Relaxed structures: InP/Hg0.1875Mg0.8125Se on InP(110)

Each layer is strained to the substrate's lattice, and an alloy is one quasirandom cell.

A superlattice of the two layers (Hg6In32Mg26P32Se32), relaxed in r2SCAN:
128
Lattice="8.3226 0 0 0 11.77 0 0 0 33.7818" pbc="T T T"
P 2.081 4.409 0.96
P 6.242 4.409 0.96
P 2.08 10.293 0.956
P 6.243 10.293 0.956
In 0 5.833 1.122
In 4.161 5.832 1.125
In 0 11.718 1.125
In 4.161 11.717 1.118
P 0 1.531 3.105
P 4.161 1.53 3.102
In 2.081 3.006 3.074
In 6.242 3.006 3.074
P 0 7.417 3.104
P 4.161 7.417 3.105
In 2.081 8.893 3.072
In 6.241 8.893 3.072
In 0 0.053 5.182
In 4.161 0.054 5.184
P 2.081 4.463 5.176
P 6.242 4.463 5.176
In 0 5.938 5.183
In 4.161 5.938 5.182
P 2.081 10.349 5.174
P 6.242 10.349 5.174
P 0 1.528 7.261
P 4.161 1.525 7.27
In 2.081 2.999 7.262
In 6.241 2.999 7.262
P 0 7.414 7.264
P 4.161 7.414 7.261
In 2.081 8.886 7.259
In 6.242 8.886 7.259
In 0 0.061 9.341
P 2.081 4.473 9.348
P 6.242 4.473 9.348
In 0 5.945 9.344
In 4.161 5.944 9.338
P 2.08 10.357 9.348
P 6.243 10.357 9.348
In 4.161 0.06 9.356
P 0 1.539 11.418
P 4.161 1.536 11.439
In 2.082 3.009 11.435
In 6.241 3.009 11.435
P 0 7.409 11.434
P 4.161 7.417 11.419
In 2.08 8.887 11.429
In 6.243 8.887 11.429
In 0 0.064 13.493
In 4.161 0.096 13.544
P 2.086 4.474 13.534
P 6.236 4.474 13.534
In 0 5.937 13.518
In 4.161 5.944 13.494
P 2.087 10.381 13.505
P 6.236 10.381 13.505
P 0 1.56 15.54
In 2.086 8.868 15.539
In 6.237 8.868 15.539
In 2.131 2.932 15.559
In 6.192 2.932 15.559
P 0 7.444 15.566
P 4.161 7.429 15.555
P 4.161 1.44 15.692
Hg 0 0.19 17.568
Hg 0 6.041 17.577
Hg 4.161 6.044 17.579
Mg 4.161 0.002 17.765
Se 2.08 4.309 17.811
Se 6.243 4.309 17.811
Se 2.11 10.227 17.808
Se 6.213 10.227 17.808
Se 4.161 1.384 19.922
Mg 2.086 2.87 19.935
Mg 6.237 2.87 19.935
Mg 2.077 8.762 19.932
Mg 6.246 8.762 19.932
Se 0 1.419 19.974
Se 0 7.303 19.973
Se 4.161 7.309 19.968
Se 2.087 4.335 22.037
Se 6.236 4.335 22.037
Mg 0 5.801 22.032
Mg 4.161 5.81 22.023
Se 2.087 10.235 22.03
Se 6.236 10.235 22.03
Mg 0 11.686 22.026
Mg 4.161 11.715 22.037
Se 0 1.437 24.082
Mg 2.098 2.877 24.135
Mg 6.225 2.877 24.135
Se 0 7.341 24.085
Se 4.161 7.328 24.083
Mg 2.085 8.799 24.147
Mg 6.238 8.799 24.147
Se 4.161 1.379 24.161
Se 2.079 4.22 26.304
Se 6.244 4.22 26.304
Hg 0 5.88 26.299
Hg 4.161 5.876 26.303
Se 2.159 10.175 26.299
Se 6.164 10.174 26.299
Hg 0 11.744 26.305
Mg 4.161 11.753 26.302
Mg 2.085 8.805 28.446
Mg 6.238 8.805 28.446
Se 0 1.44 28.541
Se 4.161 1.382 28.451
Mg 2.097 2.881 28.465
Mg 6.226 2.881 28.465
Se 4.161 7.336 28.533
Se 0 7.35 28.523
Se 2.083 4.349 30.56
Se 6.239 4.349 30.56
Mg 0 5.82 30.567
Mg 4.161 5.821 30.583
Se 2.083 10.24 30.567
Se 6.24 10.24 30.567
Mg 0 11.703 30.593
Mg 4.161 11.714 30.565
Se 0 1.441 32.68
Se 4.161 1.44 32.663
Mg 2.081 2.947 32.706
Mg 6.241 2.947 32.706
Se 0 7.316 32.667
Se 4.161 7.321 32.677
Mg 2.08 8.826 32.702
Mg 6.243 8.826 32.702
